Relaxed structures: Fm-3m PbTe(110) on Pnma GdScO3(001)

3 cells of PbTe(110) on 2 of GdScO3(001), with [1-1-2] along [010]; the film is strained by +1.8% and −0.8% in the plane and −0.7% along its normal. The learned potential PET-MAD placed the film on the substrate, for up to three pairs of terminations. DFT then relaxed up to 6 Å on each side of the interface, with the rest of the substrate held and the rest of the film rigid, and the same atoms of each slab alone.

The interface (28 Gd, 84 O, 30 Pb, 28 Sc and 30 Te atoms), relaxed in r2SCAN+rVV10:
200
Lattice="0 7.9097 0 -11.4804 0 0 0 0 53.76" pbc="T T F"
O -9.386 0.186 6.568
O -3.645 0.186 6.568
O -9.389 3.765 6.562
O -3.649 3.765 6.562
O -11.149 5.931 6.823
O -5.408 5.931 6.823
Gd -8.39 1.98 7.294
Gd -2.65 1.98 7.294
Sc -11.256 3.996 7.339
Sc -5.516 3.996 7.339
Gd -8.874 5.934 7.343
Gd -3.134 5.934 7.343
Sc -11.255 7.867 7.344
Sc -5.515 7.867 7.344
O -6.112 1.976 7.614
O -0.372 1.976 7.614
O -7.402 4.5 8.407
O -1.661 4.5 8.407
O -7.397 7.359 8.409
O -1.657 7.359 8.409
O -10.391 4.39 9.096
O -4.651 4.39 9.096
O -10.386 7.461 9.094
O -4.645 7.461 9.094
O -8.949 1.977 9.364
O -3.209 1.977 9.364
Gd -6.106 5.927 9.876
Gd -0.365 5.927 9.876
Sc -8.571 3.97 10.037
Sc -2.831 3.97 10.037
Sc -8.569 7.892 10.038
Sc -2.829 7.892 10.038
Gd -11.106 1.979 10.15
Gd -5.366 1.979 10.15
O -8.273 5.932 10.742
O -2.533 5.932 10.742
O -6.858 0.579 11.081
O -1.118 0.579 11.081
O -6.858 3.38 11.08
O -1.118 3.38 11.08
O -9.724 0.512 11.695
O -3.983 0.512 11.695
O -9.724 3.443 11.695
O -3.983 3.443 11.695
O -11.181 5.932 12.056
O -5.441 5.932 12.056
Gd -8.252 1.977 12.636
Gd -2.512 1.977 12.636
Sc -5.74 0 12.736
Sc 0 0 12.736
Sc -5.74 3.955 12.736
Sc 0 3.955 12.736
Gd -8.968 5.932 12.835
Gd -3.228 5.932 12.835
O -6.04 1.977 13.416
O -0.299 1.977 13.416
O -7.497 4.467 13.777
O -1.757 4.467 13.777
O -7.497 7.398 13.777
O -1.757 7.398 13.777
O -10.367 4.467 14.42
O -4.627 4.467 14.42
O -10.367 7.398 14.42
O -4.627 7.398 14.42
O -8.91 1.977 14.781
O -3.169 1.977 14.781
Gd -6.098 5.932 15.362
Gd -0.358 5.932 15.362
Sc -8.61 0 15.461
Sc -2.87 0 15.461
Sc -8.61 3.955 15.461
Sc -2.87 3.955 15.461
Gd -11.122 1.977 15.561
Gd -5.382 1.977 15.561
O -8.311 5.932 16.142
O -2.571 5.932 16.142
O -6.854 0.512 16.502
O -1.113 0.512 16.502
O -6.854 3.443 16.502
O -1.113 3.443 16.502
O -9.724 0.512 17.146
O -3.983 0.512 17.146
O -9.724 3.443 17.146
O -3.983 3.443 17.146
O -11.181 5.932 17.507
O -5.441 5.932 17.507
Gd -8.252 1.977 18.088
Gd -2.512 1.977 18.088
Sc -5.74 0 18.187
Sc 0 0 18.187
Sc -5.74 3.955 18.187
Sc 0 3.955 18.187
Gd -8.968 5.932 18.287
Gd -3.228 5.932 18.287
O -6.04 1.977 18.867
O -0.299 1.977 18.867
O -7.497 4.467 19.228
O -1.757 4.467 19.228
O -7.497 7.398 19.228
O -1.757 7.398 19.228
O -10.293 4.542 19.793
O -10.322 7.385 19.828
O -4.635 4.421 19.881
O -4.623 7.415 19.89
O -8.93 1.96 20.245
O -3.126 1.97 20.297
Gd -6.106 5.921 20.79
Gd -0.367 5.933 20.811
Sc -2.85 0.013 20.943
Sc -8.678 3.946 20.898
Sc -2.845 3.941 20.911
Sc -8.634 7.895 20.884
Gd -5.364 2.035 20.995
Gd -11.149 1.879 21.065
O -2.637 5.917 21.515
O -0.925 3.729 21.637
O -8.299 5.929 21.597
O -0.947 0.108 21.768
O -6.806 0.547 21.886
O -6.871 3.459 21.932
O -9.825 3.308 22.525
O -9.781 0.444 22.594
O -4.039 3.537 22.646
O -3.863 0.43 22.773
O -5.518 5.948 23.028
O -11.06 5.886 23.282
Sc -0.162 3.884 23.431
Gd -8.246 1.899 23.474
Sc -5.846 0.042 23.604
Sc -0.17 0.003 23.616
Sc -5.936 3.965 23.643
Gd -3.233 5.946 23.593
O -0.684 1.939 23.704
Gd -8.81 6.024 23.739
Gd -2.863 2.16 24.01
O -5.838 2.023 24.228
O -1.943 4.332 24.306
O -7.624 7.732 24.348
O -7.888 4.061 24.467
O -1.823 7.295 24.75
Pb -0.781 5.795 26.19
Te -9.923 0.193 26.406
Te -5.452 5.341 26.477
Pb -7.525 3.082 26.66
Pb -3.896 0.28 26.942
Te -2.086 2.708 26.991
Pb -7.978 6.783 28.694
Pb -0.029 1.434 28.808
Te -9.65 4.1 28.767
Te -2.089 6.721 28.874
Te -5.864 1.375 28.955
Pb -3.99 4.062 28.952
Te -9.685 0.13 31.188
Pb -3.945 0.13 31.188
Pb -7.772 2.766 31.188
Te -2.032 2.766 31.188
Te -5.858 5.403 31.188
Pb -0.118 5.403 31.188
Te -5.858 1.448 33.473
Pb -0.118 1.448 33.473
Te -9.685 4.085 33.473
Pb -3.945 4.085 33.473
Pb -7.772 6.721 33.473
Te -2.032 6.721 33.473
Te -9.685 0.13 35.758
Pb -3.945 0.13 35.758
Pb -7.772 2.766 35.758
Te -2.032 2.766 35.758
Te -5.858 5.403 35.758
Pb -0.118 5.403 35.758
Te -5.858 1.448 38.044
Pb -0.118 1.448 38.044
Te -9.685 4.085 38.044
Pb -3.945 4.085 38.044
Pb -7.772 6.721 38.044
Te -2.032 6.721 38.044
Te -9.685 0.13 40.329
Pb -3.945 0.13 40.329
Pb -7.772 2.766 40.329
Te -2.032 2.766 40.329
Te -5.858 5.403 40.329
Pb -0.118 5.403 40.329
Te -5.858 1.448 42.614
Pb -0.118 1.448 42.614
Te -9.685 4.085 42.614
Pb -3.945 4.085 42.614
Pb -7.772 6.721 42.614
Te -2.032 6.721 42.614
Te -9.686 0.129 45.018
Te -2.032 2.765 45.018
Te -5.859 5.402 45.018
Pb -3.944 0.13 45.148
Pb -7.771 2.766 45.148
Pb -0.117 5.403 45.148
Pb -0.113 1.46 47.046
Pb -3.94 4.097 47.046
Pb -7.767 6.733 47.046
Te -5.86 1.446 47.227
Te -9.687 4.083 47.227
Te -2.033 6.719 47.227

The strained slab of Fm-3m PbTe(110) alone (30 Pb and 30 Te atoms), relaxed in r2SCAN+rVV10:
60
Lattice="0 7.9097 0 -11.4804 0 0 0 0 34.56" pbc="T T F"
Te -9.643 0.173 6.963
Te -1.987 2.81 6.958
Te -5.808 5.442 6.959
Pb -7.889 2.628 7.125
Pb -0.237 5.26 7.132
Pb -4.062 7.901 7.129
Pb -0.111 1.444 9.053
Pb -3.934 4.083 9.053
Pb -7.762 6.717 9.052
Te -5.853 1.47 9.163
Te -9.683 4.107 9.163
Te -2.03 6.741 9.165
Te -9.685 0.132 11.563
Pb -3.945 0.132 11.563
Pb -7.771 2.768 11.563
Te -2.031 2.768 11.563
Te -5.858 5.405 11.563
Pb -0.118 5.405 11.563
Te -5.858 1.45 13.848
Pb -0.118 1.45 13.848
Te -9.685 4.087 13.848
Pb -3.945 4.087 13.848
Pb -7.771 6.723 13.848
Te -2.031 6.723 13.848
Te -9.685 0.132 16.133
Pb -3.945 0.132 16.133
Pb -7.771 2.768 16.133
Te -2.031 2.768 16.133
Te -5.858 5.405 16.133
Pb -0.118 5.405 16.133
Te -5.858 1.45 18.419
Pb -0.118 1.45 18.419
Te -9.685 4.087 18.419
Pb -3.945 4.087 18.419
Pb -7.771 6.723 18.419
Te -2.031 6.723 18.419
Te -9.685 0.132 20.704
Pb -3.945 0.132 20.704
Pb -7.771 2.768 20.704
Te -2.031 2.768 20.704
Te -5.858 5.405 20.704
Pb -0.118 5.405 20.704
Te -5.858 1.45 22.989
Pb -0.118 1.45 22.989
Te -9.685 4.087 22.989
Pb -3.945 4.087 22.989
Pb -7.771 6.723 22.989
Te -2.031 6.723 22.989
Te -9.685 0.131 25.393
Te -2.032 2.767 25.393
Te -5.858 5.404 25.393
Pb -3.943 0.131 25.523
Pb -7.77 2.768 25.523
Pb -0.117 5.404 25.523
Pb -0.113 1.462 27.421
Pb -3.94 4.099 27.421
Pb -7.766 6.735 27.421
Te -5.86 1.448 27.602
Te -9.686 4.084 27.602
Te -2.033 6.721 27.602
